Relaxed structures: Fm-3m Pb(110) on P21/c MoO2(10-1)

5 cells of Pb(110) on 3 of MoO2(10-1), with [001] along [010]; the film is strained by −2.0% and −4.8% in the plane and +4.9% along its normal. The learned potential PET-MAD placed the film on the substrate, for up to three pairs of terminations. DFT then relaxed up to 6 Å on each side of the interface, with the rest of the substrate held and the rest of the film rigid, and the same atoms of each slab alone.

The interface (Mo30O60Pb35), relaxed in r2SCAN+rVV10:
125
Lattice="4.8651 0 0 0 16.7061 0 0 0 38.4" pbc="T T F"
O 2.502 3.88 7.08
O 2.502 9.448 7.08
O 2.502 15.017 7.08
O 3.004 1.195 7.378
O 3.004 6.764 7.378
O 3.004 12.333 7.378
Mo 2.446 5.237 8.398
Mo 2.446 10.806 8.398
Mo 2.446 16.375 8.398
Mo 2.501 2.646 8.544
Mo 2.501 8.215 8.544
Mo 2.501 13.784 8.544
O 1.345 1.166 9.271
O 1.345 6.735 9.271
O 1.345 12.303 9.271
O 1.301 3.983 9.434
O 1.301 9.552 9.434
O 1.301 15.12 9.434
O 3.786 5.324 9.696
O 3.786 10.893 9.696
O 3.786 16.462 9.696
O 3.866 2.633 9.82
O 3.866 8.202 9.82
O 3.866 13.77 9.82
Mo 0.01 1.041 10.805
Mo 0.01 6.609 10.805
Mo 0.01 12.178 10.805
Mo 4.824 4.136 10.926
Mo 4.824 9.704 10.926
Mo 4.824 15.273 10.926
O 0.969 2.561 11.785
O 0.969 8.13 11.785
O 0.969 13.698 11.785
O 1.082 5.424 11.944
O 1.082 10.992 11.944
O 1.082 16.561 11.944
O 3.488 1.197 12.123
O 3.488 6.765 12.123
O 3.488 12.334 12.123
O 3.401 4.048 12.282
O 3.401 9.617 12.282
O 3.401 15.186 12.282
Mo 2.395 2.472 13.185
Mo 2.395 8.04 13.185
Mo 2.395 13.609 13.185
Mo 2.471 0.005 13.348
Mo 2.471 5.574 13.348
Mo 2.471 11.142 13.348
O 1.467 3.997 14.225
O 1.461 9.565 14.231
O 1.467 15.133 14.224
O 1.351 1.29 14.373
O 1.351 6.858 14.381
O 1.352 12.426 14.381
O 3.787 2.627 14.569
O 3.785 8.196 14.573
O 3.789 13.76 14.572
O 3.896 5.5 14.716
O 3.894 11.067 14.72
O 3.898 16.635 14.71
Mo 0.037 3.916 15.597
Mo 0.027 9.486 15.605
Mo 0.036 15.05 15.594
Mo 4.836 1.448 15.754
Mo 4.826 7.015 15.77
Mo 4.83 12.582 15.772
O 1.02 5.434 16.64
O 1.01 11.001 16.649
O 1.018 16.57 16.621
O 1.114 2.717 16.777
O 1.097 8.293 16.797
O 1.114 13.864 16.788
O 3.54 4.101 16.98
O 3.514 9.673 16.991
O 3.534 15.246 16.971
O 3.504 1.366 17.223
O 3.477 6.934 17.228
O 3.479 12.499 17.23
Mo 2.348 5.339 18.023
Mo 2.33 10.938 18.034
Mo 2.348 16.54 18
Mo 2.444 2.916 18.14
Mo 2.437 14.104 18.146
Mo 2.412 8.507 18.154
O 1.693 1.319 19.114
O 1.597 6.872 19.096
O 1.594 12.502 19.09
O 1.411 4.152 19.296
O 1.37 9.757 19.296
O 1.384 15.361 19.267
Pb 4.445 6.518 20.217
Pb 4.452 12.901 20.252
Pb 4.345 16.245 20.365
Pb 4.372 3.15 20.465
Pb 4.198 9.719 20.5
Pb 1.718 1.334 22.107
Pb 1.768 4.682 22.276
Pb 1.722 7.972 22.3
Pb 1.758 11.42 22.305
Pb 1.72 14.72 22.262
Pb 4.215 2.986 24.031
Pb 4.204 6.367 24.064
Pb 4.241 9.688 24.097
Pb 4.202 13.01 24.064
Pb 4.222 16.376 24.053
Pb 1.791 1.325 25.874
Pb 1.791 4.667 25.874
Pb 1.791 8.008 25.874
Pb 1.791 11.349 25.874
Pb 1.791 14.69 25.874
Pb 4.223 3 27.701
Pb 4.223 6.341 27.701
Pb 4.223 9.682 27.701
Pb 4.223 13.024 27.701
Pb 4.223 16.365 27.701
Pb 1.791 1.324 29.59
Pb 1.791 4.665 29.59
Pb 1.791 8.007 29.59
Pb 1.791 11.348 29.59
Pb 1.791 14.689 29.59
Pb 4.229 2.998 31.202
Pb 4.229 6.34 31.202
Pb 4.229 9.681 31.202
Pb 4.229 13.022 31.202
Pb 4.229 16.363 31.202

The strained slab of Fm-3m Pb(110) alone (Pb35), relaxed in r2SCAN+rVV10:
35
Lattice="4.8651 0 0 0 16.7061 0 0 0 24" pbc="T T F"
Pb 4.141 2.989 6.616
Pb 4.141 6.329 6.616
Pb 4.141 9.671 6.616
Pb 4.141 13.012 6.615
Pb 4.141 16.355 6.616
Pb 1.709 1.319 8.213
Pb 1.709 4.659 8.213
Pb 1.709 8 8.212
Pb 1.709 11.341 8.214
Pb 1.709 14.683 8.211
Pb 4.141 2.99 10.032
Pb 4.141 6.331 10.031
Pb 4.141 9.671 10.032
Pb 4.141 13.014 10.032
Pb 4.141 16.355 10.031
Pb 1.708 1.318 12.002
Pb 1.708 4.659 12.002
Pb 1.708 8 12.002
Pb 1.708 11.342 12.002
Pb 1.708 14.683 12.002
Pb 4.141 2.993 13.829
Pb 4.141 6.334 13.829
Pb 4.141 9.675 13.829
Pb 4.141 13.016 13.829
Pb 4.141 16.357 13.829
Pb 1.708 1.317 15.719
Pb 1.708 4.658 15.719
Pb 1.708 7.999 15.719
Pb 1.708 11.34 15.719
Pb 1.708 14.681 15.719
Pb 4.146 2.991 17.331
Pb 4.146 6.332 17.331
Pb 4.146 9.673 17.331
Pb 4.146 13.015 17.331
Pb 4.146 16.356 17.331
